Relaxed point defects in LiAlO2 (R-3m)

Each is one defect in a periodic cell, named by the atoms that it adds and removes. Nearby atoms may have rearranged, and its site needn't be the most stable one. Unless it was free, the lattice is the bulk crystal's, which may come from another functional.

One O vacancy (Al32Li32O63), relaxed in HSE06:
127
Lattice="11.1692 0 0 -5.5846 9.6728 0 5.5846 -3.2243 9.4439" pbc="T T T"
Li 5.585 -0.001 0.004
Li -1.393 2.419 0.004
Li 1.393 2.419 0.004
Li 4.19 2.419 0.001
Li 6.98 2.419 0.001
Li -2.791 4.837 0.004
Li 0 4.837 0.004
Li 2.791 4.837 0.004
Li 5.585 4.835 0.001
Li -4.186 7.257 0.004
Li -1.395 7.254 0.004
Li 1.395 7.254 0.004
Li 4.186 7.257 0.004
Li -2.793 9.669 0.004
Li 2.793 9.669 0.004
O 1.405 0.811 1.331
O 4.19 0.806 1.35
O 6.98 0.806 1.35
O 9.764 0.811 1.331
O 2.792 3.225 1.35
O 5.585 3.224 1.347
O 8.377 3.225 1.35
O -1.396 5.643 1.349
O 1.396 5.643 1.349
O 4.187 5.642 1.35
O 6.982 5.642 1.35
O 5.585 8.05 1.331
O 0 8.06 1.349
O 0 3.217 1.355
O -2.798 8.064 1.355
O 2.798 8.064 1.355
Al 4.185 -0.807 2.364
Al 6.984 -0.807 2.364
Al 9.798 -0.792 2.368
Al 12.54 -0.792 2.368
Al 2.793 1.613 2.362
Al 5.585 1.612 2.363
Al 8.376 1.613 2.362
Al 11.169 1.583 2.368
Al -1.394 4.027 2.364
Al 1.394 4.027 2.364
Al 4.188 4.03 2.363
Al 6.981 4.03 2.363
Al 0 6.449 2.365
Al 5.585 6.447 2.362
Al -2.794 6.452 2.364
Al 2.794 6.452 2.364
O 2.789 0.006 3.383
O 5.585 0 3.38
O 8.38 0.006 3.383
O 1.399 2.412 3.383
O 4.19 2.419 3.378
O 6.98 2.419 3.378
O 9.77 2.412 3.383
O 0 4.835 3.379
O 2.792 4.837 3.38
O 5.585 4.835 3.378
O 8.377 4.837 3.38
O -1.397 7.255 3.379
O 1.397 7.255 3.379
O 4.195 7.255 3.383
O 6.974 7.255 3.383
Li 5.585 -1.612 4.724
Li 8.385 -1.607 4.721
Li 13.953 -1.607 4.721
Li 1.444 0.834 4.739
Li 4.196 0.806 4.724
Li 6.973 0.806 4.724
Li 9.725 0.834 4.739
Li 2.796 3.231 4.724
Li 5.585 3.224 4.722
Li 8.373 3.231 4.724
Li 11.169 3.215 4.721
Li -1.396 5.642 4.724
Li 1.396 5.642 4.724
Li 4.185 5.636 4.724
Li 6.984 5.636 4.724
Li 5.585 8.006 4.739
O 4.188 -0.805 6.071
O 6.981 -0.805 6.071
O 9.772 -0.806 6.067
O 12.566 -0.806 6.067
O 2.793 1.613 6.07
O 5.585 1.612 6.071
O 8.376 1.613 6.07
O 11.169 1.613 6.067
O 1.397 4.03 6.071
O 4.189 4.03 6.071
O 6.981 4.03 6.071
O 9.772 4.03 6.071
O 0 6.449 6.069
O 2.793 6.448 6.071
O 5.585 6.447 6.07
O 8.376 6.448 6.071
Al 4.188 -2.418 7.084
Al 6.981 -2.418 7.084
Al 9.772 -2.418 7.087
Al 12.566 -2.418 7.087
Al 5.585 0 7.085
Al 8.376 -0.001 7.087
Al 11.169 0 7.076
Al 13.962 -0.001 7.087
Al 4.189 2.418 7.086
Al 6.98 2.418 7.086
Al 9.773 2.419 7.087
Al 12.565 2.419 7.087
Al 0 4.836 7.084
Al 2.792 4.837 7.085
Al 5.585 4.836 7.086
Al 8.377 4.837 7.085
O 5.585 -1.612 8.098
O 8.378 -1.612 8.099
O 11.169 -1.612 8.097
O 13.961 -1.612 8.099
O 4.189 0.807 8.101
O 6.98 0.807 8.101
O 9.773 0.806 8.097
O 12.565 0.806 8.097
O 2.793 3.224 8.101
O 5.585 3.224 8.1
O 8.376 3.224 8.101
O 11.169 3.223 8.099
O 1.396 5.642 8.098
O 4.189 5.642 8.101
O 6.98 5.642 8.101
O 9.773 5.642 8.098
Li 0 6.449 9.439
